Relaxed structures: amorphous SiO2/HfO2 with an oxide layer of 75% Sn and 25% B

Each slab has the added oxide between SiO2 below and HfO2 above. Learned potentials melted, quenched and relaxed it. DFT then relaxed only its middle, for up to 12 steps.

A slab (B2Hf24O111Si24Sn6), relaxed in r2SCAN:
167
Lattice="10.5 0 0 0 10.5 0 0 0 29" pbc="T T F"
O 9.397 2.346 5.078
O 0.727 4.237 5.112
O 8.346 4.826 5.085
O 1.41 1.772 5.548
Si 9.644 3.925 5.48
O 10.32 10.194 5.569
O 6.551 6.678 5.692
O 3.377 3.662 5.756
Si 10.37 1.303 5.864
Si 1.814 3.294 5.958
O 2.364 9.515 6.073
Si 7.235 5.285 6.202
O 6.019 4.172 6.347
O 4.699 8.564 6.297
Si 0.819 9.331 6.524
O 4.219 6.012 6.617
Si 4.443 4.417 6.739
Si 5.361 7.169 6.684
O 0.429 7.787 6.852
O 9.6 4.135 7.067
Si 3.451 9.07 7.201
O 9.992 1.498 7.446
O 1.483 3.366 7.556
O 7.773 5.666 7.711
O 2.749 7.837 8.039
O 0.869 9.965 8.024
Si 0.24 4.218 8.186
Si 1.226 7.245 8.201
O 5.928 7.349 8.212
O 4.053 10.207 8.204
O 4.112 3.984 8.264
O 0.948 5.666 8.297
Si 10.428 0.563 8.699
Si 7.136 6.575 8.945
O 8.998 10.333 9.026
O 6.202 0.301 9.558
Si 4.566 0.379 9.557
O 10.104 3.715 9.599
O 0.589 7.77 9.583
O 3.917 1.861 9.728
Si 4.31 3.444 9.77
O 8.061 7.62 9.795
O 0.776 1.184 9.902
Si 7.779 0.356 9.964
O 8.131 1.919 10.107
O 6.509 5.697 10.127
O 5.788 3.338 10.431
Si 9.151 2.995 10.734
O 3.501 4.559 10.661
O 3.944 9.979 10.736
Si 6.637 4.494 11.181
Si 0.747 7.455 11.152
Si 8.242 8.251 11.305
O 7.986 9.876 11.253
Si 1.027 1.701 11.435
O 8.207 4.12 11.395
O 1.226 5.889 11.356
O 1.747 3.124 11.548
Si 2.248 4.646 11.692
O 1.907 8.469 11.655
O 10.006 2.155 11.85
O 9.757 7.802 11.787
Si 2.9 9.707 11.941
O 1.933 0.545 12.15
O 7.062 7.852 12.398
O 6.019 4.84 12.604
O 3.961 9.306 13.124
O 2.643 4.826 13.255
Sn 5.892 9.146 13.37
O 6.889 0.27 13.906
O 1.649 7.128 14.024
Sn 5.5 4.957 14.44
Si 2.664 5.945 14.442
O 1.42 9.401 14.4
O 4.214 6.441 14.483
O 0.604 1.468 14.681
B 1.13 8.134 14.777
O 3.233 0.881 14.971
Si 1.723 0.347 15.063
O 4.977 3.263 15.147
O 5.93 8.748 15.346
O 6.855 5.696 15.604
O 8.614 8.522 15.555
Sn 7.131 0.052 15.856
O 2.257 5.407 15.893
O 0.381 7.78 15.882
B 9.57 7.748 16.168
Sn 3.894 2.163 16.363
Sn 7.04 7.474 16.414
Hf 0.122 2.009 16.528
O 8.805 0.858 16.638
O 1.381 0.208 16.67
O 5.498 0.869 16.713
O 1.995 2.886 16.752
O 8.944 6.836 17.072
O 10.264 3.86 17.39
Hf 2.021 4.779 17.738
O 7.108 9.406 17.687
O 4.07 3.7 17.951
O 6.422 6.848 18.194
O 3.546 1.199 18.293
Sn 9.147 5.192 18.428
O 3.591 9.173 18.35
O 0.109 1.277 18.486
O 7.277 4.317 18.46
O 0.505 6.077 18.518
O 3.544 6.161 18.457
O 0.059 9.176 18.523
Hf 5.289 10.45 18.641
Hf 5.357 5.122 18.729
Hf 1.859 10.279 18.668
Hf 8.864 10.492 18.712
O 7.109 1.216 18.787
O 1.908 3.641 19.596
Hf 3.671 2.512 19.878
Hf 0.274 7.612 19.897
Hf 3.573 7.675 19.868
Hf 0.265 2.547 20.023
Hf 7.322 2.753 19.959
O 9.172 3.751 19.97
Hf 7.067 7.759 19.959
O 5.449 8.896 20.006
O 8.551 9.036 20.037
O 5.423 3.626 20.141
O 8.843 6.436 20.137
O 1.902 8.886 20.157
O 5.099 1.044 20.357
O 1.927 1.131 20.361
O 8.992 1.223 20.418
O 5.377 6.32 20.415
O 1.923 6.485 20.512
O 0.131 2.291 22.034
O 3.637 2.288 22.032
O 7.137 2.289 22.033
O 0.129 7.543 22.046
O 3.636 7.539 22.044
O 7.137 7.541 22.045
O 0.139 5.016 22.24
O 3.639 5.014 22.236
O 7.14 5.014 22.237
O 0.137 10.263 22.233
O 3.638 10.261 22.229
O 7.139 10.261 22.233
Hf 1.888 0.877 22.515
Hf 5.39 0.876 22.515
Hf 8.887 0.879 22.518
Hf 1.888 6.129 22.529
Hf 5.39 6.128 22.529
Hf 8.888 6.132 22.532
Hf 0.138 3.54 23.621
Hf 3.639 3.539 23.618
Hf 7.139 3.538 23.62
Hf 0.137 8.796 23.628
Hf 3.638 8.794 23.624
Hf 7.138 8.794 23.627
O 1.887 2.246 23.986
O 5.388 2.245 23.987
O 8.887 2.246 23.993
O 1.885 7.5 23.999
O 5.387 7.499 24.001
O 8.885 7.5 24.007
O 1.889 9.941 24.046
O 5.387 9.941 24.047
O 8.888 9.943 24.049
O 1.892 4.686 24.052
O 5.389 4.685 24.051
O 8.89 4.687 24.053

A slab (B2Hf24O111Si24Sn6), relaxed in r2SCAN:
167
Lattice="10.5 0 0 0 10.5 0 0 0 29" pbc="T T F"
O 9.19 0.723 5.124
O 6.332 1.3 5.103
O 3.861 0.31 5.267
O 1.359 10.039 5.35
O 3.289 8.157 5.53
O 3.444 5.372 5.683
Si 7.74 1.018 5.878
Si 2.856 9.693 5.912
Si 10.483 0.13 5.995
Si 4.929 1.329 5.957
O 4.402 2.863 6.037
Si 3.821 6.833 6.309
O 5.456 6.79 6.326
Si 3.469 4.04 6.632
O 7.414 4.981 6.596
O 1.947 3.514 6.682
O 8.003 7.577 6.692
O 7.447 10.14 6.659
O 9.841 3.925 6.83
O 0.426 1.409 6.865
O 7.867 2.301 6.864
O 9.927 9.384 6.868
Si 6.879 6.454 7.021
Si 0.567 2.962 7.256
Si 8.284 3.799 7.292
Si 8.409 9.022 7.297
O 5.157 0.792 7.49
O 3.045 9.826 7.543
O 3.082 6.84 7.787
O 3.98 4.497 8.137
O 5.314 8.679 8.311
Si 4.472 10.071 8.316
O 6.716 6.516 8.64
O 0.556 2.949 8.874
O 8.104 3.951 8.884
O 8.279 9.181 8.889
Si 3.397 5.8 9
Si 6.668 9.009 9.388
O 3.769 10.385 9.721
O 6.273 0.028 9.75
O 2.09 5.674 9.952
O 4.545 6.218 10.067
Si 6.131 6.451 10.123
O 6.348 2.684 10.202
Si 0.95 2.571 10.402
Si 7.478 3.825 10.357
O 2.414 1.912 10.647
O 6.507 7.96 10.63
Si 6.285 1.217 10.863
O 6.853 5.228 10.9
Si 3.442 0.71 11.027
O 10.349 1.488 10.96
O 0.853 3.91 11.322
O 8.583 3.322 11.432
Si 1.305 5.468 11.371
O 0.039 6.5 11.501
O 7.704 0.867 11.571
O 4.875 1.184 11.638
Si 9.005 1.795 11.799
O 2.829 10.165 12.084
O 9.865 8.989 12.475
O 2.159 5.736 12.734
Si 9.86 7.376 12.711
O 8.302 6.912 13.005
O 6.511 2.741 13.325
O 3.829 4.244 13.286
O 9.356 1.525 13.387
Si 3.096 9.791 13.634
B 2.949 5.226 13.719
O 4.144 8.505 13.812
O 0.217 7.027 14.049
Sn 10.328 10.161 14.011
Sn 5.494 4.133 14.214
O 8.181 4.585 14.236
O 1.64 9.416 14.179
O 3.804 0.63 14.276
Si 7.746 6.124 14.313
O 6.036 6.201 14.448
Sn 7.965 2.607 14.706
O 2.993 5.592 15.065
O 9.018 9.312 15.276
O 7.305 0.865 15.381
O 0.505 0.789 15.508
Sn 4.828 7.84 15.483
O 8.255 6.771 15.699
O 9.582 2.754 15.897
O 6.263 3.493 15.92
Sn 10.207 6.764 15.878
Si 7.752 9.984 16.019
Sn 3.666 0.957 16.175
O 2.706 2.656 16.19
O 6.399 9.007 16.174
B 10.444 1.729 16.26
O 3.442 9.431 16.392
O 0.296 5.049 16.582
Hf 2.488 4.492 16.899
O 0.551 8.065 17.099
O 4.805 7.359 17.46
O 4.968 1.544 17.597
O 0.221 1.773 17.61
O 8.131 10.116 17.64
O 4.345 4.513 17.809
O 7.936 4.847 17.8
O 2.386 6.346 17.941
O 7.987 2.388 17.971
Hf 6.262 3.577 18.025
Hf 9.714 3.71 17.992
Hf 2.669 8.456 18.052
O 8.093 7.696 18.262
Hf 6.263 8.762 18.397
O 1.297 3.935 18.503
Hf 9.813 8.884 18.511
O 1.38 9.86 18.667
O 4.275 9.564 18.821
Hf 8.061 1.089 19.448
Hf 0.938 1.184 19.449
Hf 4.365 5.962 19.425
Hf 7.949 6.08 19.448
Hf 4.669 0.89 19.519
O 9.755 5.102 19.53
O 6.186 4.979 19.568
Hf 1.259 5.736 19.628
O 6.513 10.274 19.669
O 9.706 10.428 19.745
O 2.842 1.746 19.809
O 6.22 2.316 19.85
O 9.787 2.439 19.916
O 6.155 7.472 19.894
O 2.846 7.573 19.938
O 10.067 7.584 19.933
O 2.94 4.918 20.227
O 1.074 1.149 21.593
O 4.57 1.149 21.595
O 8.072 1.149 21.594
O 1.074 6.399 21.597
O 4.571 6.398 21.598
O 8.069 6.401 21.598
O 1.071 3.67 21.786
O 4.572 3.671 21.791
O 8.072 3.671 21.789
O 1.071 8.92 21.788
O 4.574 8.923 21.787
O 8.07 8.92 21.791
Hf 2.821 2.553 22.079
Hf 6.321 2.554 22.079
Hf 9.821 2.553 22.078
Hf 2.822 7.803 22.081
Hf 6.32 7.802 22.084
Hf 9.821 7.803 22.083
Hf 1.072 5.136 23.176
Hf 4.571 5.137 23.179
Hf 8.072 5.137 23.177
Hf 1.072 10.388 23.175
Hf 4.573 10.388 23.176
Hf 8.072 10.386 23.177
O 6.322 1.171 23.546
O 9.821 1.173 23.547
O 2.82 1.177 23.551
O 2.819 3.985 23.605
O 6.322 3.982 23.608
O 9.822 3.983 23.606
O 2.821 6.427 23.554
O 6.318 6.422 23.554
O 9.822 6.424 23.551
O 2.823 9.237 23.604
O 6.321 9.231 23.613
O 9.822 9.233 23.609

A slab (B2Hf24O111Si24Sn6), relaxed in r2SCAN:
167
Lattice="10.5 0 0 0 10.5 0 0 0 29" pbc="T T F"
O 3.067 4.83 5.222
O 5.625 4.54 5.342
O 4.667 7.1 5.29
O 2.52 8.545 5.417
O 5.421 1.825 5.603
O 1.335 2.779 5.631
Si 4.436 5.567 5.736
O 4.965 9.688 5.735
O 0.708 10.421 5.674
O 0.04 7.7 5.752
O 9.241 5.176 5.862
Si 4.02 8.399 6.026
O 3.071 0.876 6.123
O 7.597 3.036 6.101
Si 1.106 8.886 6.134
Si 1.522 1.25 6.237
Si 5.995 3.208 6.207
Si 2.011 4.146 6.264
Si 4.64 0.647 6.368
Si 10.241 6.297 6.53
O 1.077 5.396 6.718
Si 8.636 4.002 6.832
O 4.352 5.691 7.357
O 9.753 3.099 7.573
O 2.792 3.655 7.617
O 5.402 3.393 7.731
O 3.855 8.33 7.656
O 1.115 1.322 7.782
O 1.316 8.785 7.761
O 9.558 6.74 7.949
O 5.012 0.699 7.952
O 7.817 4.798 7.988
Si 4.153 4.334 8.216
Si 10.461 2.067 8.591
Si 2.661 8.774 8.678
Si 8.626 5.834 8.918
O 9.466 0.93 9.189
O 2.918 10.259 9.26
Si 4.317 0.559 9.426
O 4.174 4.752 9.734
O 7.44 6.531 9.787
O 0.549 2.933 9.852
O 9.653 5.141 9.932
O 2.656 7.698 9.896
O 4.091 1.987 10.206
O 5.227 10.132 10.401
Si 9.018 0.779 10.738
Si 0.287 4.297 10.706
Sn 3.283 6.098 10.792
O 1.612 5.112 11.005
O 7.707 10.391 10.988
O 8.502 2.259 11.144
Si 7.035 6.152 11.306
Si 6.209 0.029 11.626
O 10.269 0.144 11.576
O 5.391 6.344 11.633
O 7.39 4.599 11.704
Si 4.34 2.353 11.804
O 5.722 1.519 12.149
Si 8.494 3.486 12.167
O 4.411 3.934 12.195
O 10.057 3.982 12.158
O 7.841 7.092 12.298
O 1.163 8.41 12.518
O 3.091 1.743 12.641
O 6.215 9.489 12.847
O 3.083 6.512 12.894
Si 0.229 9.743 12.86
Sn 4.858 5.435 13.429
O 8.059 2.989 13.632
Si 1.793 7.376 13.594
O 9.376 9.236 13.6
Hf 7.591 8.407 13.735
O 1.198 0.096 13.824
O 0.573 6.348 13.999
Sn 1.856 1.931 14.117
O 5.989 6.672 14.55
O 2.079 3.751 14.889
O 4.82 4.133 14.916
O 2.335 8.062 14.944
O 10.428 1.885 14.995
O 8.529 6.665 15.027
Si 10.027 6.092 15.185
Sn 8.784 2.951 15.42
O 7.208 9.286 15.532
B 5.674 3.364 15.604
O 10.006 4.532 15.648
O 6.972 3.845 15.907
O 2.57 1.232 15.975
O 5.256 2.131 16.086
Sn 6.953 6.052 16.241
O 0.186 6.726 16.559
Hf 1.791 4.42 16.69
Hf 0.359 0.979 16.781
B 7.146 9.05 16.815
Si 3.831 1.831 16.855
Sn 1.911 7.927 16.875
O 8.728 1.625 16.959
O 2.866 6.129 17.012
O 0.734 9.549 17.219
O 0.886 2.765 17.433
O 7.022 7.8 17.395
O 3.441 3.327 17.482
O 5.545 5.475 17.498
O 8.255 5.431 17.721
O 7.211 10.023 17.824
O 3.59 8.458 17.904
O 4.07 0.868 18.12
O 0.672 4.791 18.613
Hf 9.967 6.367 18.582
Hf 4.339 6.529 18.578
O 0.209 0.945 18.816
Hf 7.618 1.341 18.799
O 1.086 7.655 18.837
O 6.159 2.773 19.051
Hf 7.392 4.44 19.342
O 9.119 8.096 19.345
O 8.798 2.857 19.419
Hf 0.294 9.481 19.406
Hf 4.052 9.776 19.353
Hf 0.459 2.931 19.457
O 3.136 5.258 19.519
Hf 4.012 3.5 19.551
O 5.376 8.045 19.603
Hf 7.244 8.835 19.555
O 8.752 0.01 19.945
O 5.926 0.077 19.959
O 2.333 2.61 19.971
O 5.651 5.253 20.011
O 2.183 10.126 19.988
O 9.018 5.438 20.085
O 0.414 4.034 21.609
O 3.911 4.032 21.61
O 7.411 4.033 21.609
O 0.413 9.284 21.607
O 3.912 9.282 21.608
O 7.413 9.283 21.606
O 0.414 1.311 21.802
O 3.914 1.31 21.803
O 7.413 1.31 21.801
O 0.414 6.56 21.803
O 3.913 6.559 21.805
O 7.414 6.559 21.802
Hf 2.163 0.197 22.092
Hf 5.662 0.197 22.091
Hf 9.164 0.198 22.09
Hf 2.162 5.446 22.094
Hf 5.663 5.446 22.094
Hf 9.164 5.446 22.093
Hf 0.414 2.782 23.192
Hf 3.913 2.782 23.193
Hf 7.413 2.782 23.192
Hf 0.413 8.034 23.192
Hf 3.914 8.032 23.193
Hf 7.414 8.032 23.189
O 2.164 1.635 23.616
O 5.663 1.636 23.616
O 9.163 1.635 23.615
O 2.16 4.077 23.569
O 5.663 4.078 23.568
O 9.163 4.075 23.565
O 2.163 6.886 23.618
O 5.665 6.887 23.616
O 9.163 6.885 23.617
O 2.161 9.327 23.566
O 5.664 9.328 23.565
O 9.162 9.326 23.563

A slab (B2Hf24O111Si24Sn6), relaxed in r2SCAN:
167
Lattice="10.5 0 0 0 10.5 0 0 0 29" pbc="T T F"
O 4.816 9.271 5.145
O 5.303 1.534 5.271
O 2.946 6.941 5.368
O 7.318 10.379 5.356
O 1.127 8.597 5.459
O 5.71 4.229 5.572
Si 5.718 0.02 5.719
O 1.994 0.681 5.789
O 0.053 6.23 5.935
O 5.503 6.865 5.853
Si 4.252 7.87 5.861
O 3.381 3.003 6.119
O 7.854 5.862 6.071
Si 1.434 7.113 6.054
O 9.991 10.393 6.062
O 0.699 2.908 6.229
Si 5.011 2.874 6.153
O 8.59 2.023 6.346
Si 1.025 9.971 6.288
Si 8.499 0.38 6.368
Si 6.28 5.552 6.36
Si 2.096 2.129 6.545
Si 9.253 5.872 6.903
Si 9.8 2.844 7.076
O 5.594 0.103 7.342
O 3.852 8.416 7.328
O 9.397 4.352 7.442
O 5.571 2.79 7.698
O 1.685 7.072 7.674
O 1.512 9.627 7.818
O 8.112 10.235 7.812
O 6.005 5.307 7.961
O 2.183 1.842 8.149
O 9.069 6.907 8.167
Si 2.499 8.381 8.209
O 10.091 1.973 8.412
Si 6.66 10.375 8.524
Si 5.738 3.947 8.837
O 6.035 8.929 9.051
Si 1.004 2.261 9.252
O 7.052 3.429 9.591
O 0.899 3.833 9.746
Si 9.182 6.513 9.748
O 3.22 8.334 9.663
O 6.679 0.773 9.884
O 4.587 4.183 9.884
O 0.281 6.601 10.017
Si 4.775 8.642 10.066
O 8.946 4.972 10.181
O 1.321 1.404 10.598
Si 0.987 5.249 10.579
O 2.563 5.557 10.567
O 8.207 7.438 10.633
Si 8.023 3.792 10.81
O 5.477 7.484 10.985
O 4.67 9.998 10.958
Si 3.654 4.513 11.127
Si 6.093 0.211 11.312
O 8.866 2.498 11.315
O 3.066 3.113 11.646
Si 6.964 7.855 11.577
O 7.07 9.483 11.836
Si 2.097 1.861 11.993
O 7.09 4.425 11.961
O 0.531 5.25 12.16
O 4.327 5.288 12.374
O 5.893 1.218 12.54
O 2.906 0.667 12.697
Sn 9.646 1.681 12.922
O 0.953 2.406 13.004
O 7.034 7.252 13.078
O 9.95 10.253 13.061
B 7.422 4.716 13.26
B 3.77 5.955 13.383
Si 0.769 6.247 13.405
O 0.14 7.732 13.418
O 8.744 5.017 13.546
O 2.428 6.38 13.516
Sn 4.45 0.82 13.913
O 6.47 4.619 14.202
Si 10.158 9.113 14.207
O 8.925 2.362 14.567
O 4.372 6.183 14.569
Sn 6.902 8.522 14.564
O 4.158 2.6 14.711
O 5.338 9.666 14.667
O 0.583 5.545 14.891
O 8.735 8.868 14.968
Sn 9.434 4.181 15.194
O 0.654 9.481 15.426
O 3.469 0.277 15.835
Hf 2.662 5.918 15.805
Hf 6.028 5.537 15.858
O 6.154 7.538 16.118
Sn 3.125 2.252 16.332
O 7.915 4.937 16.334
O 2.943 7.777 16.294
O 1.97 3.912 16.474
O 4.276 4.796 16.539
Hf 4.342 9.161 16.907
O 9.917 3.535 16.981
Hf 0.942 9.919 17.34
O 1.744 1.375 17.524
O 5.84 10.312 17.618
O 9.765 0.245 17.81
O 4.485 2.416 18.021
O 9.813 5.838 17.993
O 2.459 5.889 17.963
O 6.161 5.229 18.136
Hf 8.273 4.343 18.256
Hf 0.841 4.396 18.255
O 2.818 9.615 18.325
O 7.571 2.47 18.535
Sn 4.134 4.407 18.494
O 4.592 7.845 18.654
O 0.706 8.266 18.725
Hf 6.151 1.054 19.028
O 7.839 7.986 19.057
O 2.458 3.411 19.215
Hf 9.439 1.424 19.342
O 9.954 3.386 19.34
Hf 2.554 7.408 19.287
Hf 2.649 1.358 19.409
Hf 6.247 6.915 19.413
Hf 9.622 7.148 19.442
O 7.826 0.353 19.947
O 0.852 0.617 19.924
O 7.971 5.589 19.927
O 0.94 5.925 19.95
O 4.4 0.568 19.972
O 4.326 5.697 19.963
O 2.626 1.715 21.554
O 6.122 1.711 21.555
O 9.627 1.71 21.56
O 2.628 6.965 21.562
O 6.124 6.961 21.565
O 9.623 6.96 21.564
O 2.621 4.438 21.756
O 6.122 4.437 21.756
O 9.627 4.434 21.755
O 2.622 9.689 21.759
O 6.125 9.684 21.755
O 9.623 9.685 21.751
Hf 0.873 0.301 22.041
Hf 4.375 0.299 22.042
Hf 7.873 0.3 22.041
Hf 0.874 5.549 22.049
Hf 4.373 5.551 22.049
Hf 7.876 5.551 22.047
Hf 2.623 2.962 23.141
Hf 6.122 2.963 23.139
Hf 9.624 2.964 23.142
Hf 2.623 8.215 23.146
Hf 6.125 8.213 23.146
Hf 9.624 8.217 23.143
O 0.881 1.669 23.514
O 4.375 1.669 23.514
O 7.867 1.672 23.512
O 0.88 6.921 23.518
O 4.374 6.918 23.524
O 7.876 6.92 23.52
O 0.872 4.109 23.574
O 4.37 4.109 23.57
O 7.875 4.111 23.567
O 0.869 9.362 23.568
O 4.375 9.358 23.567
O 7.875 9.362 23.567

A slab (B2Hf24O111Si24Sn6), relaxed in r2SCAN:
167
Lattice="10.5 0 0 0 10.5 0 0 0 29" pbc="T T F"
O 3.835 1.949 5.202
O 5.42 7.312 5.2
O 4.566 9.791 5.284
O 4.214 4.76 5.448
O 7.179 9.641 5.362
O 2.009 0.063 5.635
O 2.869 7.014 5.739
O 0.617 8.298 5.692
O 9.753 10.49 5.693
Si 3.579 0.453 5.845
O 0.619 5.64 5.827
Si 5.799 8.831 5.766
Si 4.319 6.324 5.944
Si 3.627 3.347 6.047
O 7.817 1.751 6.051
Si 8.202 0.136 6.174
O 2.006 3.444 6.225
Si 0.658 9.84 6.189
O 9.778 3.491 6.335
Si 1.352 7.005 6.288
Si 0.667 4.243 6.658
Si 8.435 2.931 7.035
O 3.978 0.544 7.423
O 4.425 3.103 7.443
O 5.976 8.555 7.359
O 4.625 6.351 7.546
O 7.401 4.099 7.558
O 0.725 9.852 7.798
O 8.092 10.269 7.768
O 1.272 7.04 7.921
Si 4.677 1.736 8.281
O 0.771 4.534 8.256
O 8.822 2.155 8.402
Si 5.634 7.336 8.372
O 6.238 1.427 8.605
Si 0.613 8.421 8.696
Si 7.788 0.97 8.816
O 6.863 6.361 8.822
Si 7.001 4.788 8.993
O 9.521 8.396 9.106
O 5.505 4.405 9.553
O 3.962 1.722 9.735
Si 1.422 4.513 9.733
O 4.878 7.766 9.722
O 2.872 5.343 9.862
O 8.121 4.427 10.098
O 1.368 8.482 10.12
O 8.18 0.217 10.184
O 1.754 2.988 10.211
Si 8.693 9.148 10.325
Si 4.329 4.959 10.514
O 0.205 5.061 10.633
O 7.401 8.269 10.643
Si 3.112 2.437 10.896
Si 9.239 4.679 11.241
O 3.946 3.709 11.464
Sn 5.664 8.33 11.469
Si 0.723 8.603 11.618
O 9.719 9.184 11.569
O 4.122 9.502 11.625
O 5.089 5.928 11.714
O 2.902 1.524 12.198
O 9.375 3.313 12.152
O 8.865 5.886 12.235
O 1.584 9.703 12.411
O 0.773 7.247 12.467
Si 3.104 9.493 12.859
Si 5.148 5.226 13.246
O 6.331 9.084 13.203
O 1.217 3.685 13.276
B 3.235 1.381 13.514
O 5.666 3.728 13.468
Si 10.142 3.34 13.586
O 3.244 8.053 13.582
O 3.538 5.467 13.719
Hf 10.012 6.434 13.751
O 3.395 0.122 13.991
O 5.884 6.186 14.279
O 3.437 2.41 14.403
O 10.082 2.002 14.498
O 9.667 4.593 14.518
O 8.815 7.839 14.48
Si 2.957 6.844 14.553
Sn 2.317 4.111 14.834
O 1.501 6.167 14.848
Sn 6.862 9.765 14.909
O 5.844 0.96 15.105
Sn 5.39 2.824 15.24
B 8.284 7.55 15.696
O 6.91 7.853 15.933
O 4.055 4.239 16.02
O 3.743 7.088 15.95
O 8.247 10.451 16.103
O 6.626 4.147 16.219
Hf 5.576 5.995 16.258
Hf 0.046 2.032 16.41
O 1.426 3.483 16.536
O 9 7.057 16.715
O 1.292 0.726 16.913
O 8.985 2.161 17.694
O 6.409 2.095 17.904
O 1.679 5.814 17.922
O 1.417 8.81 17.892
Sn 7.75 0.505 18.017
Hf 7.745 3.874 18.027
O 4.276 5.756 17.953
O 6.84 5.952 17.964
O 3.929 9.315 17.951
O 3.548 2.155 18.112
O 6.635 9.252 18.064
Hf 2.899 4.108 18.219
Hf 2.886 7.48 18.196
Sn 2.67 0.339 18.287
Hf 8.082 7.759 18.392
O 9.428 4.696 18.541
O 9.11 9.654 18.682
Hf 0.384 5.629 19.476
O 9.637 7.313 19.54
Hf 0.341 9.053 19.526
Hf 5.24 2.154 19.588
Hf 5.514 5.775 19.601
Hf 5.328 9.274 19.583
O 4.37 4.011 19.684
O 4.321 7.482 19.71
O 6.896 3.964 19.846
O 1.681 4.069 19.84
O 1.496 0.222 19.892
O 4.228 0.446 19.863
O 6.832 0.536 19.941
O 1.678 7.402 19.987
O 6.854 7.451 20.02
O 0.454 2.178 21.643
O 5.7 2.194 21.642
O 0.458 5.681 21.645
O 5.703 5.684 21.642
O 0.451 9.187 21.638
O 5.702 9.181 21.635
O 2.979 2.188 21.842
O 8.228 2.188 21.837
O 2.982 5.685 21.838
O 8.233 5.682 21.831
O 2.979 9.187 21.83
O 8.225 9.183 21.841
Hf 1.863 0.435 22.124
Hf 7.116 0.436 22.124
Hf 1.866 3.936 22.129
Hf 7.112 3.936 22.127
Hf 1.866 7.436 22.122
Hf 7.115 7.431 22.123
Hf 4.45 2.187 23.228
Hf 9.7 2.183 23.226
Hf 4.451 5.686 23.227
Hf 9.699 5.682 23.225
Hf 4.449 9.185 23.218
Hf 9.702 9.183 23.223
O 0.493 0.431 23.597
O 3.302 0.434 23.649
O 5.742 0.437 23.59
O 0.492 3.931 23.599
O 5.743 3.939 23.602
O 0.493 7.438 23.591
O 3.303 7.439 23.649
O 5.743 7.436 23.595
O 8.553 0.436 23.651
O 3.302 3.939 23.659
O 8.552 3.936 23.653
O 8.553 7.429 23.651
